Relaxed point defects in GaSe (P63/mmc)

Each is one defect in a periodic cell, named by the atoms that it adds and removes. Nearby atoms may have rearranged, and its site needn't be the most stable one. Unless it was free, the lattice is the bulk crystal's, which may come from another functional.

One interstitial N atom (Ga28NSe28, atomic moments summing to 0.7 μB), loosely relaxed in r2SCAN+rVV10:
57
Lattice="7.5076 6.5018 0 -1.8769 9.7527 0 0 0 16.1148" pbc="T T T"
Se 5.501 13.975 1.323
Se -0.033 10.925 1.449
Se -0.064 4.366 1.644
Se 3.633 4.306 1.661
Se 5.614 7.609 1.702
Se 1.752 7.655 1.749
Se 3.744 10.855 1.691
Ga -0.334 8.759 2.515
Ga 5.581 5.325 2.606
Ga 0.058 2.19 2.81
Ga 1.77 5.45 2.826
Ga 3.7 8.693 2.825
Ga 1.785 11.844 2.81
Ga 5.607 12.014 2.83
N -1.006 9.043 4.222
Ga 4.654 15.249 4.88
Ga 0.171 2.181 5.249
Ga 1.931 5.389 5.247
Ga 3.843 8.65 5.229
Ga 1.898 11.905 5.261
Ga 5.706 12.008 5.306
Ga -0.056 8.718 5.811
Se 3.972 4.413 6.086
Se 5.79 7.491 6.205
Se 0.067 4.346 6.425
Se 1.989 7.56 6.418
Se 3.831 10.814 6.366
Se 0.108 11.006 6.662
Se 5.577 13.964 6.784
Se -0.073 2.182 9.702
Se 1.811 5.431 9.697
Se 5.556 5.45 9.704
Se -0.061 8.685 9.735
Se 3.694 8.683 9.687
Se 1.829 11.948 9.722
Se 5.564 11.92 9.732
Ga -0.048 4.342 10.872
Ga 3.698 4.365 10.874
Ga 1.839 7.594 10.868
Ga 5.568 7.608 10.873
Ga 3.694 10.831 10.878
Ga -0.055 10.868 10.869
Ga 5.554 14.101 10.869
Ga -0.054 4.349 13.3
Ga 3.689 4.359 13.304
Ga 1.826 7.594 13.305
Ga 5.563 7.611 13.304
Ga 3.681 10.828 13.303
Ga -0.059 10.859 13.302
Ga 5.555 14.103 13.3
Se -0.07 8.682 14.447
Se 5.552 11.923 14.44
Se -0.073 2.187 14.466
Se 1.806 5.433 14.48
Se 5.551 5.446 14.465
Se 3.682 8.676 14.492
Se 1.812 11.943 14.463

One interstitial Co atom (CoGa28Se28, charge +3), relaxed in r2SCAN+rVV10:
57
Lattice="7.5076 6.5018 0 -1.8769 9.7527 0 0 0 16.1148" pbc="T T T"
Co 0 0.002 -0.001
Se 0.041 4.307 1.54
Se 3.786 4.379 1.533
Se 1.851 7.596 1.546
Se -0.131 10.76 1.538
Se 3.771 10.836 1.494
Se 5.652 14.25 1.545
Se 5.767 7.508 1.568
Ga 3.728 8.669 2.645
Ga 5.664 11.886 2.64
Ga 1.901 11.962 2.633
Ga 1.888 5.428 2.732
Ga 0.005 2.202 2.829
Ga 5.616 5.387 2.837
Ga 0.03 8.667 2.832
Ga 3.824 8.623 5.123
Ga 1.806 11.904 5.112
Ga 5.662 12.007 5.117
Ga 1.888 5.418 5.167
Ga 0.011 2.182 5.253
Ga 5.632 5.404 5.261
Ga 0.014 8.673 5.258
Se 3.771 10.849 6.139
Se 3.741 4.284 6.322
Se -0.013 4.384 6.313
Se 1.946 7.591 6.305
Se 5.646 7.588 6.374
Se 0.024 10.846 6.38
Se 5.652 14.077 6.388
Se -0.024 2.183 9.726
Se 5.608 5.41 9.734
Se -0.018 8.67 9.735
Se 3.682 8.666 9.81
Se 5.64 11.875 9.797
Se 1.887 11.972 9.791
Se 1.857 5.409 9.975
Ga 5.615 7.584 10.854
Ga 3.741 10.841 10.946
Ga -0.004 10.852 10.851
Ga 5.621 14.075 10.861
Ga -0.036 4.253 10.996
Ga 3.822 4.353 10.999
Ga 1.802 7.635 10.99
Ga 5.598 7.59 13.28
Ga 0.014 10.872 13.275
Ga 5.62 14.057 13.285
Ga 3.738 10.83 13.381
Ga 3.728 4.296 13.479
Ga -0.034 4.37 13.473
Ga 1.901 7.587 13.468
Se -0.138 8.75 14.542
Se -0.023 2.006 14.568
Se 1.857 5.421 14.62
Se 5.757 5.498 14.576
Se 3.778 8.661 14.567
Se 1.842 11.88 14.581
Se 5.588 11.949 14.57

One interstitial Co atom (CoGa28Se28, charge +1, atomic moments summing to 1.8 μB), relaxed in r2SCAN+rVV10:
57
Lattice="7.5076 6.5018 0 -1.8769 9.7527 0 0 0 16.1148" pbc="T T T"
Se 0.015 10.851 1.441
Se 5.633 7.561 1.623
Se 3.787 10.828 1.622
Se 0.007 4.324 1.65
Se 3.775 4.324 1.653
Se 1.897 7.573 1.659
Se 5.666 14.095 1.655
Ga -0.013 2.139 2.728
Ga 0.021 8.721 2.737
Ga 1.902 11.891 2.727
Ga 1.882 5.398 2.814
Ga 5.646 5.41 2.812
Ga 3.767 8.667 2.809
Ga 5.638 11.925 2.813
Co 0.013 10.877 4.024
Ga 1.883 5.401 5.233
Ga 5.647 5.411 5.236
Ga 3.766 8.666 5.239
Ga 5.638 11.924 5.235
Ga -0.013 2.138 5.32
Ga 0.022 8.72 5.309
Ga 1.902 11.89 5.321
Se 0.009 4.324 6.394
Se 3.775 4.324 6.392
Se 1.896 7.575 6.391
Se 5.632 7.562 6.425
Se 3.786 10.826 6.424
Se 5.666 14.095 6.39
Se 0.015 10.849 6.606
Se -0.032 2.17 9.711
Se 1.849 5.426 9.693
Se 5.603 5.419 9.696
Se -0.031 8.668 9.7
Se 3.721 8.666 9.7
Se 1.845 11.924 9.718
Se 5.603 11.924 9.704
Ga -0.014 4.341 10.864
Ga 3.733 4.346 10.865
Ga 1.855 7.587 10.866
Ga 5.605 7.582 10.865
Ga -0.026 10.832 10.868
Ga 3.736 10.832 10.865
Ga 5.608 14.088 10.866
Ga -0.017 4.337 13.3
Ga 3.735 4.342 13.3
Ga 1.862 7.586 13.302
Ga 5.604 7.583 13.299
Ga -0.026 10.846 13.297
Ga 3.735 10.839 13.298
Ga 5.601 14.073 13.301
Se -0.036 8.672 14.445
Se -0.038 2.171 14.46
Se 1.849 5.419 14.467
Se 5.603 5.42 14.466
Se 3.726 8.676 14.463
Se 1.847 11.926 14.456
Se 5.603 11.911 14.47

One interstitial Co atom (CoGa28Se28, charge +2, atomic moments summing to 2.8 μB), relaxed in r2SCAN+rVV10:
57
Lattice="7.5076 6.5018 0 -1.8769 9.7527 0 0 0 16.1148" pbc="T T T"
Co 0 0.001 0
Se 3.777 10.814 1.537
Se 0.04 4.3 1.571
Se 3.793 4.341 1.573
Se 5.717 7.547 1.645
Se 1.878 7.565 1.569
Se -0.035 10.788 1.628
Se 5.67 14.134 1.628
Ga 3.702 8.677 2.746
Ga 5.654 11.835 2.739
Ga 1.942 11.942 2.739
Ga 1.895 5.402 2.762
Ga 5.623 5.378 2.843
Ga 0.059 8.636 2.846
Ga 0.026 2.197 2.852
Ga 1.896 5.391 5.197
Ga 3.8 8.628 5.198
Ga 1.859 11.892 5.193
Ga 5.655 11.934 5.192
Ga 0.025 2.163 5.273
Ga 5.645 5.395 5.271
Ga 0.021 8.65 5.273
Se 3.779 10.822 6.295
Se 0.016 4.348 6.372
Se 3.763 4.291 6.368
Se 1.929 7.556 6.358
Se 5.661 7.568 6.397
Se 0.029 10.821 6.405
Se 5.657 14.059 6.402
Se -0.027 2.198 9.711
Se 5.599 5.438 9.708
Se -0.032 8.689 9.715
Se 5.612 11.911 9.74
Se 1.865 11.967 9.744
Se 1.848 5.435 9.818
Se 3.697 8.702 9.755
Ga 5.607 7.609 10.839
Ga -0.016 10.862 10.842
Ga 5.603 14.095 10.84
Ga -0.028 4.323 10.92
Ga 3.77 4.367 10.919
Ga 1.827 7.629 10.915
Ga 3.733 10.868 10.915
Ga 5.569 7.622 13.266
Ga 0.006 10.879 13.269
Ga 5.602 14.059 13.261
Ga 3.687 4.317 13.373
Ga -0.024 4.421 13.373
Ga 1.926 7.58 13.367
Ga 3.733 10.854 13.351
Se -0.041 2.122 14.484
Se 5.664 5.47 14.485
Se -0.089 8.71 14.468
Se 3.75 8.692 14.545
Se 1.836 11.917 14.538
Se 5.589 11.955 14.54
Se 1.852 5.444 14.577

One interstitial Co atom (CoGa64Se64, charge -1), relaxed in r2SCAN+rVV10:
129
Lattice="15.0153 0 0 7.5076 13.0036 0 0 0 16.1148" pbc="T T T"
Se 1.894 1.074 1.513
Se 5.639 1.08 1.641
Se 13.173 1.072 1.64
Se 3.763 4.32 1.637
Se 15.043 4.325 1.629
Se 7.526 10.845 1.636
Se 11.281 10.837 1.632
Se 9.407 1.087 1.663
Se 7.522 4.329 1.66
Se 11.282 4.326 1.66
Se 5.655 7.581 1.663
Se 9.401 7.585 1.66
Se 13.153 7.574 1.662
Se 16.909 7.57 1.664
Se 15.026 10.838 1.663
Se 18.791 10.834 1.661
Ga 3.739 2.147 2.815
Ga 7.502 2.155 2.812
Ga 11.309 2.152 2.812
Ga 15.06 2.152 2.817
Ga 5.624 5.399 2.811
Ga 9.401 5.415 2.811
Ga 13.177 5.392 2.811
Ga 16.908 5.385 2.813
Ga 7.529 8.696 2.812
Ga 11.274 8.69 2.812
Ga 15.029 8.665 2.812
Ga 18.785 8.664 2.812
Ga 9.404 11.941 2.815
Ga 13.13 11.93 2.811
Ga 16.908 11.918 2.811
Ga 20.682 11.926 2.812
Co 1.889 1.076 4.028
Ga 3.739 2.146 5.241
Ga 7.501 2.154 5.245
Ga 11.309 2.152 5.244
Ga 15.061 2.151 5.242
Ga 5.626 5.4 5.245
Ga 9.401 5.414 5.245
Ga 13.177 5.393 5.244
Ga 16.907 5.386 5.245
Ga 7.529 8.696 5.244
Ga 11.274 8.691 5.245
Ga 15.029 8.665 5.245
Ga 18.784 8.664 5.245
Ga 9.406 11.94 5.237
Ga 13.129 11.93 5.244
Ga 16.908 11.919 5.244
Ga 20.681 11.925 5.244
Se 5.638 1.078 6.417
Se 9.406 1.087 6.393
Se 13.172 1.071 6.417
Se 3.765 4.32 6.418
Se 7.522 4.33 6.397
Se 11.282 4.326 6.396
Se 15.041 4.327 6.426
Se 5.654 7.581 6.393
Se 9.401 7.585 6.396
Se 13.153 7.575 6.394
Se 16.908 7.571 6.394
Se 7.528 10.848 6.417
Se 11.281 10.839 6.425
Se 15.025 10.838 6.392
Se 18.79 10.835 6.395
Se 1.895 1.075 6.543
Se 3.75 2.168 9.71
Se 7.503 2.168 9.709
Se 11.257 2.168 9.708
Se 15.01 2.168 9.709
Se 5.627 5.419 9.707
Se 9.38 5.417 9.71
Se 13.134 5.419 9.707
Se 16.887 5.418 9.709
Se 7.504 8.669 9.709
Se 11.256 8.669 9.71
Se 15.011 8.669 9.71
Se 18.765 8.669 9.71
Se 9.38 11.919 9.71
Se 13.134 11.92 9.708
Se 16.888 11.921 9.709
Se 20.64 11.92 9.708
Ga 1.874 1.084 10.87
Ga 5.629 1.083 10.869
Ga 9.382 1.084 10.869
Ga 13.135 1.083 10.869
Ga 3.751 4.336 10.869
Ga 7.504 4.335 10.87
Ga 11.26 4.334 10.869
Ga 15.012 4.335 10.869
Ga 5.629 7.585 10.869
Ga 9.382 7.585 10.87
Ga 13.135 7.584 10.869
Ga 16.889 7.584 10.87
Ga 7.504 10.837 10.869
Ga 11.259 10.836 10.869
Ga 15.012 10.837 10.869
Ga 18.766 10.836 10.87
Ga 1.874 1.083 13.302
Ga 5.629 1.083 13.302
Ga 9.382 1.084 13.302
Ga 13.136 1.082 13.302
Ga 3.751 4.335 13.302
Ga 7.504 4.333 13.302
Ga 11.259 4.334 13.302
Ga 15.013 4.334 13.302
Ga 5.629 7.585 13.302
Ga 9.382 7.586 13.303
Ga 13.135 7.585 13.302
Ga 16.89 7.584 13.303
Ga 7.504 10.836 13.302
Ga 11.259 10.835 13.302
Ga 15.012 10.837 13.302
Ga 18.766 10.836 13.302
Se 3.75 2.168 14.462
Se 7.503 2.168 14.464
Se 11.257 2.168 14.463
Se 15.01 2.168 14.462
Se 5.627 5.419 14.462
Se 9.379 5.419 14.461
Se 13.133 5.418 14.463
Se 16.887 5.419 14.463
Se 7.503 8.669 14.464
Se 11.257 8.669 14.464
Se 15.01 8.67 14.462
Se 18.765 8.67 14.462
Se 9.38 11.919 14.462
Se 13.134 11.92 14.463
Se 16.887 11.921 14.462
Se 20.64 11.92 14.463

One interstitial Co atom (CoGa64Se64, atomic moments summing to 1.1 μB), relaxed in r2SCAN+rVV10:
129
Lattice="15.0153 0 0 7.5076 13.0036 0 0 0 16.1148" pbc="T T T"
Se 1.905 1.079 1.377
Se 9.414 1.082 1.649
Se 7.544 4.334 1.641
Se 11.283 4.333 1.639
Se 5.663 7.577 1.649
Se 9.413 7.57 1.641
Se 13.161 7.576 1.645
Se 5.654 1.089 1.681
Se 13.172 1.087 1.683
Se 3.787 4.319 1.682
Se 15.035 4.318 1.681
Se 16.921 7.582 1.653
Se 7.549 10.83 1.681
Se 11.278 10.828 1.68
Se 15.045 10.826 1.656
Se 18.796 10.829 1.652
Ga 3.699 2.114 2.76
Ga 15.129 2.112 2.76
Ga 7.545 2.177 2.815
Ga 11.282 2.178 2.815
Ga 5.675 5.413 2.815
Ga 9.415 5.412 2.812
Ga 13.15 5.413 2.815
Ga 16.92 5.411 2.817
Ga 7.545 8.65 2.815
Ga 11.284 8.649 2.815
Ga 15.039 8.657 2.813
Ga 18.802 8.662 2.812
Ga 13.165 11.917 2.817
Ga 16.922 11.918 2.812
Ga 20.677 11.913 2.817
Ga 9.416 12.013 2.758
Co 1.91 1.076 4.028
Ga 7.546 2.177 5.242
Ga 11.282 2.178 5.241
Ga 5.676 5.413 5.242
Ga 9.415 5.412 5.245
Ga 13.15 5.413 5.242
Ga 16.919 5.411 5.24
Ga 7.545 8.649 5.242
Ga 11.284 8.648 5.242
Ga 15.039 8.657 5.245
Ga 18.803 8.662 5.245
Ga 13.165 11.917 5.24
Ga 16.922 11.918 5.245
Ga 20.677 11.913 5.239
Ga 3.699 2.115 5.295
Ga 15.13 2.112 5.295
Ga 9.416 12.012 5.296
Se 5.653 1.09 6.375
Se 9.414 1.082 6.408
Se 13.172 1.088 6.373
Se 3.787 4.319 6.375
Se 7.543 4.334 6.416
Se 11.282 4.333 6.418
Se 15.035 4.318 6.375
Se 5.663 7.578 6.408
Se 9.413 7.57 6.416
Se 13.161 7.576 6.411
Se 16.921 7.582 6.404
Se 7.549 10.83 6.374
Se 11.278 10.829 6.376
Se 15.045 10.827 6.401
Se 18.796 10.83 6.405
Se 1.905 1.078 6.678
Se 3.757 2.172 9.722
Se 7.509 2.17 9.705
Se 11.257 2.169 9.704
Se 15.007 2.171 9.718
Se 5.631 5.421 9.704
Se 9.382 5.418 9.708
Se 13.133 5.419 9.705
Se 16.889 5.42 9.702
Se 7.505 8.667 9.703
Se 11.259 8.666 9.705
Se 15.013 8.669 9.707
Se 18.767 8.669 9.707
Se 9.382 11.913 9.72
Se 13.137 11.919 9.702
Se 16.891 11.92 9.707
Se 20.642 11.92 9.702
Ga 1.873 1.084 10.872
Ga 5.637 1.079 10.87
Ga 9.382 1.084 10.869
Ga 13.127 1.08 10.869
Ga 3.752 4.346 10.87
Ga 7.504 4.335 10.869
Ga 11.258 4.334 10.869
Ga 15.011 4.344 10.87
Ga 5.628 7.586 10.869
Ga 9.381 7.585 10.869
Ga 13.135 7.585 10.869
Ga 16.889 7.585 10.869
Ga 7.496 10.83 10.87
Ga 11.266 10.83 10.87
Ga 15.012 10.836 10.868
Ga 18.766 10.836 10.869
Ga 1.873 1.083 13.3
Ga 5.638 1.079 13.302
Ga 9.382 1.084 13.303
Ga 13.127 1.079 13.302
Ga 3.752 4.346 13.302
Ga 7.504 4.335 13.302
Ga 11.258 4.334 13.303
Ga 15.011 4.343 13.302
Ga 5.628 7.586 13.303
Ga 9.381 7.585 13.302
Ga 13.136 7.585 13.303
Ga 16.889 7.585 13.303
Ga 7.497 10.83 13.302
Ga 11.266 10.83 13.302
Ga 15.012 10.836 13.303
Ga 18.766 10.836 13.303
Se 3.757 2.172 14.45
Se 7.509 2.17 14.467
Se 11.257 2.169 14.468
Se 15.007 2.171 14.453
Se 5.631 5.421 14.467
Se 9.382 5.419 14.464
Se 13.134 5.42 14.467
Se 16.889 5.42 14.47
Se 7.505 8.667 14.468
Se 11.259 8.666 14.467
Se 15.013 8.67 14.465
Se 18.766 8.67 14.464
Se 9.382 11.914 14.452
Se 13.137 11.92 14.469
Se 16.89 11.921 14.464
Se 20.642 11.92 14.47
